Relaxed structures from a DFT study of Mo on Ru's site at the top of the slip by 1/3[-12-10] on (10-10) in Ru (P63/mmc)

They can include metastable forms and reference structures, such as a clean host or a free molecule. Learned potentials proposed many of the starting structures, and made any amorphous part.

A guest at one site (MoRu143), relaxed in r2SCAN with the slip held:
144
Lattice="5.4086 -8.5252 0 5.4086 8.5252 0 0.2704 0 21.2724" pbc="T T T"
Ru 5.408 -5.328 0.715
Ru 2.704 -1.066 0.713
Ru 5.409 -1.066 0.715
Ru 8.113 -1.065 0.714
Ru 2.704 3.197 0.713
Ru 5.409 3.198 0.715
Ru 8.113 3.196 0.714
Ru 5.408 7.459 0.715
Ru 4.056 -3.197 1.495
Ru 6.761 -3.197 1.495
Ru 1.352 1.066 1.493
Ru 4.056 1.066 1.493
Ru 6.76 1.066 1.498
Ru 9.466 1.066 1.498
Ru 4.056 5.328 1.495
Ru 6.761 5.328 1.495
Ru 4.055 -5.327 3.047
Ru 6.761 -5.329 3.047
Ru 1.352 -1.065 3.047
Ru 4.056 -1.065 3.047
Ru 6.762 -1.067 3.047
Ru 9.464 -1.066 3.047
Ru 4.056 3.197 3.047
Ru 6.762 3.198 3.047
Ru 5.407 -7.46 3.827
Ru 2.704 -3.196 3.831
Ru 5.408 -3.197 3.828
Ru 8.113 -3.198 3.831
Ru 2.704 1.066 3.834
Ru 5.412 1.066 3.825
Ru 8.112 1.066 3.829
Ru 5.408 5.329 3.828
Ru 5.408 -5.329 5.402
Ru 2.704 -1.062 5.409
Ru 5.411 -1.066 5.399
Ru 8.112 -1.068 5.407
Ru 2.704 3.193 5.409
Ru 5.411 3.197 5.399
Ru 8.112 3.199 5.407
Ru 5.408 7.46 5.402
Ru 4.055 -3.202 6.197
Ru 6.761 -3.196 6.193
Ru 1.357 1.066 6.198
Ru 4.056 1.066 6.18
Ru 6.761 1.066 6.201
Ru 9.463 1.066 6.194
Ru 4.055 5.333 6.197
Ru 6.761 5.327 6.193
Ru 4.057 -5.325 7.675
Ru 6.758 -5.325 7.673
Ru 1.35 -1.069 7.673
Ru 4.059 -1.069 7.665
Ru 6.76 -1.069 7.674
Ru 9.465 -1.069 7.675
Ru 4.059 3.2 7.665
Ru 6.76 3.2 7.674
Ru 5.38 -7.46 8.561
Ru 2.696 -3.179 8.563
Ru 5.413 -3.196 8.574
Ru 8.105 -3.215 8.563
Mo 2.724 1.066 8.608
Ru 5.42 1.066 8.566
Ru 8.119 1.066 8.561
Ru 5.413 5.327 8.574
Ru 4.332 -5.346 10.234
Ru 7.029 -5.282 10.24
Ru 1.621 -1.112 10.24
Ru 7.03 -1.077 10.23
Ru 4.324 -1.041 10.228
Ru 9.741 -1.048 10.234
Ru 4.324 3.173 10.228
Ru 7.03 3.209 10.23
Ru 5.699 -7.46 11.117
Ru 2.985 -3.2 11.123
Ru 5.665 -3.191 11.13
Ru 8.394 -3.194 11.123
Ru 2.961 1.066 11.138
Ru 5.685 1.066 11.123
Ru 8.377 1.066 11.123
Ru 5.665 5.322 11.13
Ru 5.679 -5.328 12.595
Ru 2.975 -1.069 12.596
Ru 5.679 -1.063 12.597
Ru 8.384 -1.064 12.594
Ru 2.975 3.2 12.596
Ru 5.679 3.194 12.597
Ru 8.384 3.195 12.594
Ru 5.679 7.46 12.595
Ru 4.327 -3.199 13.396
Ru 7.03 -3.194 13.39
Ru 1.619 1.066 13.402
Ru 4.331 1.066 13.401
Ru 7.033 1.066 13.392
Ru 9.736 1.066 13.386
Ru 4.327 5.33 13.396
Ru 7.03 5.326 13.39
Ru 4.327 -5.329 14.965
Ru 7.032 -5.326 14.966
Ru 1.623 -1.068 14.966
Ru 4.326 -1.067 14.967
Ru 7.031 -1.066 14.965
Ru 9.735 -1.065 14.965
Ru 4.326 3.199 14.967
Ru 7.031 3.197 14.965
Ru 5.68 -7.46 15.746
Ru 2.974 -3.197 15.747
Ru 5.679 -3.197 15.747
Ru 8.383 -3.197 15.747
Ru 2.975 1.066 15.747
Ru 5.677 1.066 15.745
Ru 8.384 1.066 15.746
Ru 5.679 5.328 15.747
Ru 5.679 -5.328 17.3
Ru 2.974 -1.066 17.3
Ru 5.679 -1.065 17.3
Ru 8.383 -1.065 17.299
Ru 2.974 3.197 17.3
Ru 5.679 3.197 17.3
Ru 8.383 3.196 17.299
Ru 5.679 7.46 17.3
Ru 4.326 -3.197 18.082
Ru 7.031 -3.196 18.082
Ru 1.622 1.066 18.082
Ru 4.327 1.066 18.082
Ru 7.033 1.066 18.082
Ru 9.734 1.066 18.082
Ru 4.326 5.329 18.082
Ru 7.031 5.328 18.082
Ru 4.327 -5.328 19.646
Ru 7.031 -5.328 19.646
Ru 1.623 -1.066 19.646
Ru 4.327 -1.066 19.646
Ru 7.031 -1.065 19.646
Ru 9.736 -1.066 19.646
Ru 4.327 3.197 19.646
Ru 7.031 3.197 19.646
Ru 5.679 -7.46 20.421
Ru 2.975 -3.197 20.42
Ru 5.679 -3.197 20.421
Ru 8.383 -3.197 20.42
Ru 2.975 1.066 20.42
Ru 5.679 1.066 20.421
Ru 8.383 1.066 20.417
Ru 5.679 5.328 20.421

A guest at one site (MoRu143), relaxed in r2SCAN with the slip held:
144
Lattice="5.4086 -8.5252 0 5.4086 8.5252 0 0.2704 0 21.2724" pbc="T T T"
Ru 5.409 -5.328 0.712
Ru 2.705 -1.066 0.714
Ru 5.408 -1.066 0.714
Ru 8.113 -1.066 0.714
Ru 2.705 3.197 0.712
Ru 5.407 3.197 0.717
Ru 8.113 3.197 0.717
Ru 5.408 7.46 0.714
Ru 4.056 -3.196 1.493
Ru 6.761 -3.196 1.497
Ru 1.352 1.065 1.497
Ru 4.057 1.065 1.492
Ru 6.761 1.065 1.496
Ru 9.465 1.065 1.493
Ru 4.057 5.329 1.492
Ru 6.761 5.329 1.496
Ru 4.056 -5.328 3.043
Ru 1.352 -1.067 3.049
Ru 4.057 -1.066 3.047
Ru 6.761 -1.064 3.049
Ru 9.465 -1.066 3.047
Ru 4.056 3.197 3.042
Ru 6.761 3.197 3.046
Ru 6.76 -5.328 3.052
Ru 5.409 -7.462 3.83
Ru 2.705 -3.199 3.828
Ru 5.409 -3.194 3.83
Ru 8.112 -3.194 3.832
Ru 2.704 1.063 3.832
Ru 5.408 1.068 3.828
Ru 8.114 1.067 3.828
Ru 5.408 5.326 3.828
Ru 5.393 -5.328 5.394
Ru 2.707 -1.074 5.404
Ru 5.407 -1.059 5.403
Ru 8.116 -1.058 5.404
Ru 2.719 3.197 5.394
Ru 5.406 3.197 5.404
Ru 8.113 3.197 5.403
Ru 5.407 7.452 5.403
Ru 4.057 -3.199 6.202
Ru 6.762 -3.203 6.203
Ru 1.353 1.072 6.203
Ru 4.056 1.069 6.202
Ru 6.76 1.066 6.2
Ru 9.465 1.068 6.202
Ru 4.056 5.325 6.202
Ru 6.76 5.328 6.2
Ru 4.051 -5.328 7.674
Mo 6.746 -5.328 7.703
Ru 1.355 -1.062 7.672
Ru 4.061 -1.065 7.664
Ru 6.763 -1.069 7.672
Ru 9.47 -1.066 7.664
Ru 4.06 3.197 7.673
Ru 6.762 3.197 7.671
Ru 5.396 -7.494 8.573
Ru 2.702 -3.186 8.563
Ru 5.396 -3.162 8.573
Ru 8.126 -3.17 8.571
Ru 2.717 1.039 8.571
Ru 5.41 1.066 8.566
Ru 8.11 1.055 8.563
Ru 5.41 5.328 8.566
Ru 4.335 -5.328 10.226
Ru 7.041 -5.328 10.242
Ru 1.618 -1.062 10.234
Ru 4.32 -1.056 10.237
Ru 7.027 -1.069 10.234
Ru 9.729 -1.075 10.237
Ru 4.329 3.197 10.233
Ru 7.033 3.197 10.23
Ru 5.677 -7.455 11.126
Ru 2.977 -3.199 11.119
Ru 5.677 -3.201 11.126
Ru 8.383 -3.202 11.127
Ru 2.974 1.071 11.127
Ru 5.679 1.068 11.122
Ru 8.385 1.068 11.119
Ru 5.679 5.326 11.122
Ru 5.676 -5.328 12.606
Ru 2.973 -1.066 12.594
Ru 5.678 -1.065 12.594
Ru 8.382 -1.066 12.594
Ru 2.982 3.197 12.613
Ru 5.68 3.197 12.596
Ru 8.383 3.197 12.593
Ru 5.678 7.459 12.594
Ru 4.326 -3.196 13.391
Ru 7.03 -3.197 13.394
Ru 1.622 1.065 13.394
Ru 4.328 1.062 13.393
Ru 7.031 1.065 13.391
Ru 9.734 1.065 13.391
Ru 4.328 5.332 13.393
Ru 7.031 5.328 13.391
Ru 4.328 -5.328 14.963
Ru 7.031 -5.328 14.968
Ru 1.622 -1.066 14.965
Ru 4.327 -1.066 14.964
Ru 7.031 -1.065 14.965
Ru 9.735 -1.065 14.964
Ru 4.325 3.197 14.961
Ru 7.032 3.197 14.963
Ru 5.679 -7.46 15.746
Ru 2.975 -3.197 15.746
Ru 5.679 -3.196 15.746
Ru 8.384 -3.196 15.746
Ru 2.975 1.064 15.746
Ru 5.678 1.066 15.746
Ru 8.384 1.066 15.746
Ru 5.678 5.327 15.746
Ru 5.679 -5.328 17.3
Ru 2.975 -1.066 17.3
Ru 5.679 -1.065 17.3
Ru 8.383 -1.065 17.3
Ru 2.975 3.197 17.299
Ru 5.68 3.197 17.302
Ru 8.383 3.197 17.301
Ru 5.679 7.459 17.3
Ru 4.327 -3.197 18.082
Ru 7.031 -3.196 18.08
Ru 1.623 1.065 18.08
Ru 4.327 1.066 18.082
Ru 7.031 1.066 18.08
Ru 9.735 1.066 18.082
Ru 4.327 5.328 18.082
Ru 7.031 5.328 18.08
Ru 4.328 -5.328 19.647
Ru 7.031 -5.328 19.645
Ru 1.623 -1.066 19.644
Ru 4.327 -1.066 19.646
Ru 7.031 -1.065 19.644
Ru 9.735 -1.066 19.646
Ru 4.325 3.197 19.647
Ru 7.031 3.197 19.642
Ru 5.68 -7.46 20.42
Ru 2.975 -3.198 20.421
Ru 5.68 -3.197 20.42
Ru 8.382 -3.197 20.42
Ru 2.974 1.065 20.42
Ru 5.679 1.067 20.421
Ru 8.384 1.066 20.421
Ru 5.679 5.327 20.421

A guest at one site (MoRu143), relaxed in r2SCAN with the slip held:
144
Lattice="5.4086 -8.5252 0 5.4086 8.5252 0 0.2704 0 21.2724" pbc="T T T"
Ru 5.408 -5.329 0.713
Ru 2.704 -1.066 0.713
Ru 5.409 -1.066 0.712
Ru 8.112 -1.067 0.712
Ru 2.704 3.197 0.713
Ru 5.409 3.198 0.712
Ru 8.112 3.198 0.712
Ru 5.408 7.46 0.713
Ru 4.056 -3.197 1.493
Ru 6.761 -3.197 1.497
Ru 1.352 1.066 1.497
Ru 4.059 1.066 1.493
Ru 6.761 1.066 1.493
Ru 9.462 1.066 1.492
Ru 4.056 5.328 1.493
Ru 6.761 5.329 1.497
Ru 4.058 -5.328 3.046
Ru 4.055 -1.066 3.046
Ru 6.761 -1.064 3.049
Ru 9.466 -1.066 3.046
Ru 4.055 3.197 3.046
Ru 6.761 3.196 3.049
Ru 6.761 -5.331 3.05
Ru 1.352 -1.062 3.05
Ru 5.41 -7.46 3.822
Ru 2.701 -3.2 3.826
Ru 5.412 -3.193 3.825
Ru 8.11 -3.193 3.826
Ru 2.703 1.066 3.821
Ru 5.406 1.066 3.83
Ru 8.115 1.066 3.829
Ru 5.412 5.325 3.825
Ru 5.401 -5.322 5.403
Ru 2.711 -1.072 5.404
Ru 5.409 -1.071 5.403
Ru 8.113 -1.071 5.402
Ru 2.711 3.203 5.404
Ru 5.409 3.202 5.403
Ru 8.113 3.202 5.402
Ru 5.401 7.454 5.403
Ru 4.056 -3.198 6.209
Ru 6.761 -3.206 6.202
Mo 1.353 1.066 6.243
Ru 4.07 1.066 6.205
Ru 6.761 1.066 6.195
Ru 9.452 1.066 6.204
Ru 4.056 5.329 6.209
Ru 6.761 5.337 6.202
Ru 4.062 -5.33 7.671
Ru 6.758 -5.317 7.687
Ru 1.349 -1.077 7.687
Ru 4.052 -1.067 7.671
Ru 6.763 -1.064 7.668
Ru 9.47 -1.064 7.671
Ru 4.052 3.199 7.671
Ru 6.763 3.196 7.668
Ru 5.381 -7.46 8.577
Ru 2.71 -3.22 8.567
Ru 5.403 -3.165 8.567
Ru 8.118 -3.174 8.567
Ru 2.731 1.066 8.584
Ru 5.415 1.066 8.563
Ru 8.107 1.066 8.561
Ru 5.403 5.296 8.567
Ru 4.328 -5.324 10.231
Ru 7.033 -5.346 10.239
Ru 4.325 -1.057 10.233
Ru 7.03 -1.06 10.23
Ru 9.736 -1.07 10.231
Ru 1.625 -1.048 10.239
Ru 4.325 3.188 10.233
Ru 7.03 3.192 10.23
Ru 5.68 -7.46 11.132
Ru 2.972 -3.192 11.121
Ru 5.68 -3.199 11.119
Ru 8.381 -3.201 11.121
Ru 2.974 1.066 11.141
Ru 5.676 1.066 11.125
Ru 8.388 1.066 11.121
Ru 5.68 5.331 11.119
Ru 5.677 -5.326 12.595
Ru 2.977 -1.068 12.602
Ru 5.679 -1.067 12.595
Ru 8.382 -1.067 12.592
Ru 2.977 3.2 12.602
Ru 5.679 3.198 12.595
Ru 8.382 3.198 12.592
Ru 5.677 7.457 12.595
Ru 4.327 -3.198 13.39
Ru 7.031 -3.197 13.391
Ru 1.622 1.066 13.394
Ru 4.328 1.066 13.397
Ru 7.031 1.066 13.389
Ru 9.734 1.066 13.393
Ru 4.327 5.329 13.39
Ru 7.031 5.328 13.391
Ru 4.327 -5.328 14.964
Ru 7.031 -5.328 14.965
Ru 1.622 -1.066 14.965
Ru 4.327 -1.066 14.964
Ru 7.031 -1.066 14.963
Ru 9.735 -1.065 14.964
Ru 4.327 3.198 14.964
Ru 7.031 3.197 14.963
Ru 5.679 -7.46 15.747
Ru 2.975 -3.197 15.745
Ru 5.679 -3.197 15.746
Ru 8.384 -3.196 15.745
Ru 2.975 1.066 15.746
Ru 5.679 1.066 15.747
Ru 8.383 1.066 15.746
Ru 5.679 5.328 15.746
Ru 5.679 -5.328 17.299
Ru 2.975 -1.066 17.298
Ru 5.679 -1.066 17.299
Ru 8.383 -1.066 17.298
Ru 2.975 3.197 17.298
Ru 5.679 3.197 17.299
Ru 8.383 3.197 17.298
Ru 5.679 7.459 17.299
Ru 4.327 -3.197 18.081
Ru 7.031 -3.197 18.079
Ru 1.622 1.066 18.08
Ru 4.328 1.066 18.082
Ru 7.031 1.066 18.078
Ru 9.735 1.066 18.081
Ru 4.327 5.328 18.081
Ru 7.031 5.328 18.079
Ru 4.327 -5.328 19.646
Ru 7.031 -5.328 19.645
Ru 1.623 -1.066 19.645
Ru 4.326 -1.066 19.646
Ru 7.031 -1.065 19.645
Ru 9.736 -1.066 19.646
Ru 4.326 3.197 19.646
Ru 7.031 3.196 19.645
Ru 5.679 -7.46 20.418
Ru 2.975 -3.197 20.419
Ru 5.679 -3.197 20.419
Ru 8.383 -3.197 20.419
Ru 2.975 1.066 20.418
Ru 5.677 1.066 20.422
Ru 8.385 1.066 20.422
Ru 5.679 5.329 20.419

A guest at one site (MoRu143), relaxed in r2SCAN with the slip held:
144
Lattice="5.4086 -8.5252 0 5.4086 8.5252 0 0.2704 0 21.2724" pbc="T T T"
Ru 5.393 -5.328 0.708
Ru 2.704 -1.054 0.715
Ru 5.409 -1.066 0.706
Ru 8.113 -1.078 0.715
Mo 2.704 3.197 0.716
Ru 5.424 3.197 0.708
Ru 8.113 3.197 0.718
Ru 5.409 7.46 0.706
Ru 4.056 -3.193 1.498
Ru 6.753 -3.193 1.502
Ru 1.345 1.062 1.502
Ru 4.064 1.062 1.502
Ru 6.761 1.062 1.498
Ru 9.465 1.062 1.498
Ru 4.064 5.332 1.502
Ru 6.761 5.332 1.498
Ru 4.057 -5.328 3.054
Ru 6.76 -5.328 3.065
Ru 1.356 -1.069 3.056
Ru 4.053 -1.069 3.056
Ru 6.764 -1.062 3.056
Ru 9.461 -1.062 3.056
Ru 4.058 3.197 3.065
Ru 6.76 3.197 3.054
Ru 5.408 -7.461 3.838
Ru 2.704 -3.196 3.832
Ru 5.408 -3.195 3.838
Ru 8.113 -3.199 3.831
Ru 2.704 1.068 3.831
Ru 5.409 1.064 3.838
Ru 8.113 1.065 3.832
Ru 5.409 5.33 3.838
Ru 5.404 -5.328 5.414
Ru 2.704 -1.065 5.406
Ru 5.409 -1.066 5.41
Ru 8.113 -1.066 5.406
Ru 2.704 3.197 5.407
Ru 5.413 3.197 5.414
Ru 8.113 3.197 5.408
Ru 5.409 7.46 5.41
Ru 4.055 -3.196 6.206
Ru 6.76 -3.198 6.204
Ru 1.351 1.066 6.204
Ru 4.057 1.066 6.204
Ru 6.762 1.064 6.206
Ru 9.464 1.064 6.206
Ru 4.057 5.327 6.204
Ru 6.762 5.33 6.206
Ru 4.056 -5.328 7.675
Ru 6.762 -5.328 7.679
Ru 1.353 -1.065 7.676
Ru 4.056 -1.065 7.676
Ru 6.762 -1.066 7.676
Ru 9.464 -1.066 7.676
Ru 4.055 3.197 7.679
Ru 6.762 3.197 7.675
Ru 5.409 -7.46 8.565
Ru 2.704 -3.198 8.566
Ru 5.409 -3.196 8.565
Ru 8.113 -3.196 8.566
Ru 2.704 1.065 8.566
Ru 5.409 1.065 8.565
Ru 8.113 1.066 8.566
Ru 5.409 5.329 8.565
Ru 4.327 -5.328 10.232
Ru 7.03 -5.328 10.233
Ru 1.622 -1.065 10.233
Ru 4.327 -1.066 10.232
Ru 7.031 -1.066 10.233
Ru 9.736 -1.066 10.232
Ru 4.328 3.197 10.232
Ru 7.031 3.197 10.233
Ru 5.679 -7.459 11.121
Ru 2.975 -3.196 11.12
Ru 5.679 -3.197 11.121
Ru 8.383 -3.197 11.12
Ru 2.975 1.066 11.12
Ru 5.679 1.066 11.121
Ru 8.383 1.065 11.12
Ru 5.679 5.328 11.121
Ru 5.679 -5.328 12.594
Ru 2.975 -1.065 12.592
Ru 5.679 -1.066 12.595
Ru 8.383 -1.066 12.592
Ru 2.975 3.197 12.593
Ru 5.679 3.197 12.595
Ru 8.383 3.197 12.59
Ru 5.679 7.46 12.595
Ru 4.327 -3.197 13.389
Ru 7.032 -3.197 13.388
Ru 1.623 1.065 13.388
Ru 4.326 1.065 13.388
Ru 7.031 1.066 13.389
Ru 9.735 1.066 13.389
Ru 4.326 5.329 13.388
Ru 7.031 5.328 13.389
Ru 4.328 -5.328 14.964
Ru 7.031 -5.328 14.959
Ru 1.623 -1.066 14.962
Ru 4.326 -1.066 14.962
Ru 7.032 -1.066 14.962
Ru 9.735 -1.066 14.962
Ru 4.327 3.197 14.96
Ru 7.03 3.197 14.963
Ru 5.679 -7.46 15.741
Ru 2.975 -3.196 15.744
Ru 5.679 -3.196 15.741
Ru 8.383 -3.197 15.745
Ru 2.975 1.066 15.745
Ru 5.679 1.065 15.741
Ru 8.383 1.065 15.744
Ru 5.679 5.329 15.741
Ru 5.677 -5.328 17.291
Ru 2.975 -1.068 17.297
Ru 5.679 -1.066 17.296
Ru 8.383 -1.064 17.297
Ru 2.975 3.197 17.297
Ru 5.681 3.197 17.291
Ru 8.383 3.197 17.294
Ru 5.679 7.459 17.296
Ru 4.327 -3.199 18.077
Ru 7.031 -3.195 18.078
Ru 1.622 1.063 18.078
Ru 4.327 1.063 18.078
Ru 7.031 1.068 18.077
Ru 9.735 1.068 18.077
Ru 4.327 5.33 18.078
Ru 7.031 5.326 18.077
Ru 4.33 -5.328 19.645
Ru 7.019 -5.328 19.637
Ru 1.618 -1.072 19.645
Ru 4.331 -1.072 19.645
Ru 7.026 -1.059 19.645
Ru 9.74 -1.059 19.645
Ru 4.34 3.197 19.637
Ru 7.028 3.197 19.644
Ru 5.681 -7.459 20.422
Ru 2.975 -3.197 20.423
Ru 5.681 -3.198 20.422
Ru 8.383 -3.191 20.413
Ru 2.975 1.06 20.413
Ru 5.677 1.067 20.422
Ru 8.383 1.066 20.423
Ru 5.677 5.327 20.422

A guest at one site (MoRu143), relaxed in r2SCAN with the slip held:
144
Lattice="5.4086 -8.5252 0 5.4086 8.5252 0 0.2704 0 21.2724" pbc="T T T"
Ru 5.406 -5.328 0.731
Ru 2.701 -1.069 0.721
Ru 5.412 -1.063 0.721
Ru 8.11 -1.062 0.721
Ru 2.707 3.197 0.731
Ru 5.407 3.197 0.718
Ru 8.114 3.197 0.717
Ru 5.412 7.456 0.721
Ru 4.056 -3.196 1.501
Ru 6.761 -3.199 1.495
Ru 1.352 1.068 1.495
Ru 4.056 1.065 1.501
Ru 6.761 1.065 1.496
Ru 9.465 1.065 1.501
Ru 4.056 5.329 1.501
Ru 6.761 5.329 1.496
Ru 4.052 -5.328 3.058
Ru 6.761 -5.328 3.051
Ru 1.352 -1.065 3.052
Ru 4.056 -1.066 3.055
Ru 6.761 -1.067 3.052
Ru 9.465 -1.065 3.055
Ru 4.06 3.197 3.058
Ru 6.761 3.197 3.055
Ru 5.408 -7.459 3.835
Ru 2.703 -3.196 3.836
Ru 5.408 -3.197 3.835
Ru 8.113 -3.197 3.835
Ru 2.705 1.066 3.835
Ru 5.41 1.064 3.836
Ru 8.111 1.064 3.836
Ru 5.41 5.33 3.836
Ru 5.408 -5.328 5.41
Ru 2.705 -1.065 5.407
Ru 5.408 -1.066 5.407
Ru 8.114 -1.066 5.407
Ru 2.705 3.197 5.41
Ru 5.407 3.197 5.405
Ru 8.115 3.197 5.406
Ru 5.408 7.46 5.407
Ru 4.057 -3.196 6.202
Ru 6.761 -3.197 6.203
Ru 1.352 1.066 6.203
Ru 4.056 1.065 6.202
Ru 6.761 1.066 6.203
Ru 9.465 1.065 6.202
Ru 4.056 5.329 6.202
Ru 6.761 5.328 6.203
Ru 4.056 -5.328 7.676
Ru 6.761 -5.328 7.676
Ru 1.352 -1.065 7.676
Ru 4.056 -1.065 7.676
Ru 6.761 -1.066 7.676
Ru 9.465 -1.066 7.676
Ru 4.057 3.197 7.676
Ru 6.76 3.197 7.677
Ru 5.409 -7.46 8.564
Ru 2.705 -3.197 8.564
Ru 5.409 -3.197 8.564
Ru 8.112 -3.197 8.564
Ru 2.704 1.066 8.564
Ru 5.408 1.066 8.565
Ru 8.113 1.066 8.564
Ru 5.408 5.328 8.565
Ru 4.327 -5.328 10.231
Ru 7.031 -5.328 10.23
Ru 1.622 -1.067 10.23
Ru 4.327 -1.066 10.231
Ru 7.031 -1.065 10.23
Ru 9.735 -1.066 10.231
Ru 4.326 3.197 10.231
Ru 7.031 3.197 10.229
Ru 5.68 -7.46 11.12
Ru 2.974 -3.198 11.12
Ru 5.68 -3.196 11.12
Ru 8.382 -3.196 11.12
Ru 2.974 1.065 11.12
Ru 5.68 1.066 11.12
Ru 8.383 1.067 11.12
Ru 5.68 5.328 11.12
Ru 5.679 -5.328 12.591
Ru 2.975 -1.066 12.593
Ru 5.679 -1.065 12.593
Ru 8.383 -1.066 12.593
Ru 2.975 3.197 12.59
Ru 5.677 3.197 12.595
Ru 8.385 3.197 12.596
Ru 5.679 7.459 12.593
Ru 4.327 -3.196 13.386
Ru 7.031 -3.197 13.39
Ru 1.623 1.065 13.39
Ru 4.327 1.065 13.386
Ru 7.031 1.065 13.388
Ru 9.735 1.065 13.386
Ru 4.327 5.329 13.386
Ru 7.031 5.329 13.388
Ru 4.325 -5.328 14.954
Ru 7.031 -5.328 14.962
Ru 1.623 -1.068 14.962
Ru 4.327 -1.066 14.959
Ru 7.031 -1.063 14.962
Ru 9.735 -1.066 14.959
Ru 4.329 3.197 14.954
Ru 7.031 3.197 14.959
Ru 5.678 -7.462 15.743
Ru 2.975 -3.199 15.742
Ru 5.678 -3.195 15.743
Ru 8.384 -3.195 15.743
Ru 2.975 1.064 15.743
Ru 5.679 1.068 15.742
Ru 8.384 1.068 15.742
Ru 5.679 5.326 15.742
Ru 5.668 -5.328 17.291
Ru 2.979 -1.072 17.297
Ru 5.675 -1.059 17.297
Ru 8.388 -1.059 17.297
Ru 2.986 3.197 17.291
Ru 5.676 3.197 17.297
Ru 8.386 3.197 17.297
Ru 5.675 7.453 17.297
Ru 4.328 -3.198 18.082
Ru 7.031 -3.192 18.071
Ru 1.623 1.06 18.071
Ru 4.325 1.067 18.082
Ru 7.031 1.066 18.081
Ru 9.737 1.066 18.082
Ru 4.325 5.327 18.082
Ru 7.031 5.328 18.081
Ru 4.311 -5.328 19.639
Mo 7.031 -5.328 19.644
Ru 1.623 -1.054 19.646
Ru 4.327 -1.066 19.637
Ru 7.031 -1.078 19.646
Ru 9.735 -1.066 19.637
Ru 4.343 3.197 19.639
Ru 7.031 3.197 19.65
Ru 5.671 -7.462 20.427
Ru 2.974 -3.193 20.423
Ru 5.671 -3.194 20.427
Ru 8.391 -3.195 20.427
Ru 2.982 1.063 20.427
Ru 5.68 1.062 20.423
Ru 8.383 1.062 20.423
Ru 5.68 5.332 20.423
